Relaxed structures: I4/mcm W2B(001) on I4/mmm Ba2ZrS4(001)

4 cells of W2B(001) on 5 of Ba2ZrS4(001), with [100] along [2-10]; the film is strained by +0.0% and +0.0% in the plane and +0.3% along its normal. The learned potential PET-MAD placed the film on the substrate, for up to three pairs of terminations. DFT then relaxed up to 6 Å on each side of the interface, with the rest of the substrate held and the rest of the film rigid, and the same atoms of each slab alone.

The strained slab of I4/mcm W2B(001) alone (40 B and 80 W atoms), relaxed in r2SCAN+rVV10:
120
Lattice="4.9585 9.917 0 -9.917 4.9585 0 0 0 24" pbc="T T F"
B -1.232 2.476 6.914
B -6.19 4.955 6.914
B -2.472 6.195 6.906
B 1.247 7.435 6.914
B -7.43 8.674 6.906
B -3.711 9.914 6.914
B 0.008 11.153 6.906
B -4.951 13.632 6.906
W -3.279 2.433 7.655
W 0.816 2.519 7.655
W -1.275 4.524 7.656
W -8.238 4.912 7.655
W -4.143 4.998 7.655
W 1.291 5.387 7.655
W -6.234 7.003 7.656
W -0.8 7.391 7.655
W 3.295 7.478 7.655
W -3.668 7.866 7.655
W 1.204 9.482 7.656
W -5.758 9.87 7.655
W -1.664 9.957 7.655
W 3.77 10.345 7.655
W -3.754 11.961 7.656
W -1.189 12.825 7.655
B -2.472 6.195 8.812
B -7.43 8.674 8.812
B 0.008 11.153 8.812
B -4.951 13.633 8.812
B -1.232 2.476 8.901
B -6.19 4.955 8.901
B 1.247 7.434 8.901
B -3.711 9.914 8.901
W -0.031 0.78 10.012
W -4.99 3.259 10.012
W 0.464 3.677 10.012
W -2.432 4.172 10.013
W 2.448 5.739 10.012
W -4.495 6.156 10.012
W -0.448 6.234 10.012
W -7.391 6.651 10.013
W -2.511 8.218 10.012
W 2.943 8.635 10.012
W -5.407 8.713 10.012
W 0.047 9.13 10.013
W -2.015 11.115 10.012
W 2.031 11.192 10.012
W -4.912 11.609 10.013
W -2.928 13.672 10.012
B -1.232 2.476 11.111
B -6.19 4.956 11.111
B 1.248 7.435 11.111
B -3.711 9.914 11.111
B -2.472 6.194 11.348
B -7.43 8.674 11.348
B 0.008 11.153 11.348
B -4.951 13.632 11.348
W -3.237 2.467 12.391
W 0.774 2.483 12.39
W -1.239 4.482 12.392
W -8.196 4.946 12.391
W -4.185 4.962 12.39
W 1.255 5.429 12.391
W -6.197 6.961 12.392
W -0.758 7.425 12.391
W 3.253 7.441 12.39
W -3.703 7.909 12.391
W 1.24 9.44 12.392
W -5.717 9.904 12.391
W -1.706 9.92 12.39
W 3.735 10.388 12.391
W -3.718 11.92 12.392
W -1.224 12.867 12.391
B -2.47 6.192 13.418
B -7.429 8.671 13.418
B 0.009 11.151 13.418
B -4.95 13.63 13.418
B -1.232 2.473 13.743
B -6.19 4.952 13.743
B 1.247 7.431 13.743
B -3.711 9.911 13.743
W -0.012 0.748 14.78
W -4.971 3.227 14.78
W 0.494 3.694 14.774
W -2.452 4.2 14.777
W 2.467 5.706 14.78
W -4.464 6.173 14.774
W -0.478 6.212 14.778
W -7.41 6.679 14.777
W -2.492 8.186 14.78
W -5.437 8.692 14.778
W 2.973 8.652 14.774
W 0.027 9.159 14.777
W -1.985 11.132 14.774
W 2.001 11.171 14.778
W -4.931 11.638 14.777
W -2.958 13.65 14.778
B -1.232 2.473 15.769
B -6.19 4.952 15.769
B 1.248 7.431 15.769
B -3.711 9.911 15.769
B -2.476 6.19 16.246
B -7.434 8.669 16.246
B 0.004 11.149 16.246
B -4.955 13.628 16.246
W -3.15 2.456 17.08
W 0.69 2.481 17.072
W -1.247 4.389 17.079
W -8.108 4.935 17.08
W -4.268 4.96 17.072
W 1.255 5.513 17.078
W -6.205 6.868 17.079
W -0.67 7.415 17.08
W 3.169 7.44 17.072
W -3.704 7.993 17.078
W 1.233 9.348 17.079
W -5.629 9.894 17.08
W -1.789 9.919 17.072
W 3.734 10.472 17.078
W -3.726 11.827 17.079
W -1.224 12.951 17.078
